Relaxed point defects in Ba4ZrSe6 (R-3c)

Each is one defect in a periodic cell, named by the atoms that it adds and removes. Nearby atoms may have rearranged, and its site needn't be the most stable one. Unless it was free, the lattice is the bulk crystal's, which may come from another functional.

K in place of one Ba atom (Ba23KSe36Zr6, charge -1), relaxed in r2SCAN:
66
Lattice="6.2737 10.8663 0 12.5473 0 0 0 0 -15.5873" pbc="T T T"
Zr 0.002 0.001 -15.515
Se 11.18 5.493 -14.566
Se 14.747 6.934 -14.567
Se 11.717 9.309 -14.562
Ba 6.278 3.619 -14.299
Ba 14.11 3.582 -14.277
Ba 8.611 7.719 -14.275
Ba 14.935 10.42 -14.274
Se 2.218 0.312 -14.034
Se 11.174 1.761 -14.034
Se 5.444 8.8 -14.027
Zr 12.549 7.244 -12.989
Se 7.629 1.859 -11.974
Se 4.072 3.332 -11.977
Se 7.121 5.67 -11.979
K 0.004 0.006 -11.696
Ba 4.659 0.007 -11.694
Ba 10.224 4.034 -11.695
Ba 16.49 6.839 -11.696
Se 13.404 5.186 -11.417
Se 10.349 7.536 -11.411
Se 13.907 9.011 -11.412
Zr 6.276 3.623 -10.391
Se 11.713 2.072 -9.354
Se 17.448 9.108 -9.359
Se 8.481 10.554 -9.36
Ba 8.664 0.441 -9.11
Ba 2.333 3.144 -9.112
Ba 12.55 7.24 -9.099
Ba 7.835 7.267 -9.112
Se 5.445 1.558 -8.821
Se 8.488 3.933 -8.826
Se 4.902 5.381 -8.826
Zr 0.002 -0.001 -7.87
Se 13.918 5.492 -6.774
Se 10.345 6.934 -6.775
Se 13.378 9.301 -6.781
Ba 6.277 3.626 -6.507
Ba 10.986 3.61 -6.494
Ba 16.488 7.711 -6.495
Ba 10.173 10.426 -6.496
Se 10.345 0.304 -6.209
Se 1.372 1.763 -6.21
Se 7.119 8.8 -6.213
Zr 12.55 7.245 -5.199
Se 4.918 1.864 -4.181
Se 8.473 3.326 -4.182
Se 5.43 5.678 -4.177
Ba 2.348 4.053 -3.9
Ba 8.62 6.809 -3.9
Ba 6.276 10.864 -3.903
Ba 14.139 10.858 -3.903
Se 11.707 5.189 -3.617
Se 14.76 7.542 -3.623
Se 11.19 9.009 -3.623
Zr 6.276 3.622 -2.593
Se 13.387 2.059 -1.593
Se 7.642 9.107 -1.589
Se 16.614 10.563 -1.589
Ba 3.908 0.448 -1.306
Ba 10.207 3.162 -1.306
Ba 12.55 7.248 -1.304
Ba 4.711 7.27 -1.304
Se 7.115 1.554 -1.029
Se 4.073 3.933 -1.023
Se 7.651 5.38 -1.024

K in place of one Ba atom (Ba23KSe36Zr6, charge +1), relaxed in r2SCAN:
66
Lattice="6.2737 10.8663 0 12.5473 0 0 0 0 -15.5873" pbc="T T T"
Zr 6.264 10.843 -15.533
Se 11.713 9.308 -14.58
Se 11.154 5.512 -14.544
Se 14.718 6.896 -14.531
Ba 6.262 3.659 -14.315
Ba 8.608 7.731 -14.28
Ba 14.916 10.39 -14.339
Ba 14.084 3.553 -14.238
Se 5.418 8.698 -14.13
Se 2.154 0.287 -13.994
Se 11.139 1.733 -14.047
Zr 12.551 7.26 -12.99
Se 7.618 1.822 -12.006
Se 4.09 3.393 -11.93
Se 7.177 5.634 -11.943
K 18.516 10.634 -11.856
Ba 4.672 0.073 -11.839
Ba 10.211 4.037 -11.814
Ba 3.962 6.827 -11.71
Se 13.35 5.21 -11.366
Se 10.307 7.688 -11.355
Se 13.929 9.007 -11.43
Zr 6.313 3.561 -10.444
Se 1.609 0.504 -9.603
Se 12.136 1.879 -9.492
Se 17.469 9.063 -9.263
Ba 8.567 0.336 -9.127
Ba 7.909 7.113 -9.09
Ba 12.525 7.306 -9.084
Ba 2.508 3.467 -8.953
Se 5.359 1.486 -8.858
Se 8.681 3.717 -8.869
Se 5.137 5.382 -8.766
Zr 18.677 10.722 -7.594
Se 13.909 5.535 -6.755
Se 10.336 6.954 -6.767
Se 13.376 9.336 -6.738
Ba 6.414 3.503 -6.502
Ba 11.054 3.649 -6.428
Ba 16.471 7.613 -6.438
Ba 10.193 10.486 -6.397
Se 10.286 0.35 -6.211
Se 1.326 1.758 -6.151
Se 7.214 8.802 -6.24
Zr 12.533 7.285 -5.159
Se 4.927 1.857 -4.183
Se 5.478 5.646 -4.24
Se 8.521 3.294 -4.148
Ba 2.356 4.039 -3.875
Ba 8.645 6.772 -3.856
Ba 12.546 0.004 -3.82
Ba 14.118 10.854 -3.825
Se 11.713 5.202 -3.616
Se 14.754 7.54 -3.619
Se 11.184 9.017 -3.598
Zr 6.292 3.619 -2.588
Se 13.375 2.06 -1.568
Se 7.652 9.106 -1.6
Se 16.601 10.553 -1.603
Ba 4.704 7.246 -1.359
Ba 3.889 0.468 -1.277
Ba 10.205 3.155 -1.288
Ba 12.559 7.226 -1.282
Se 7.095 1.566 -1.004
Se 4.078 3.941 -1.036
Se 7.65 5.377 -1.029
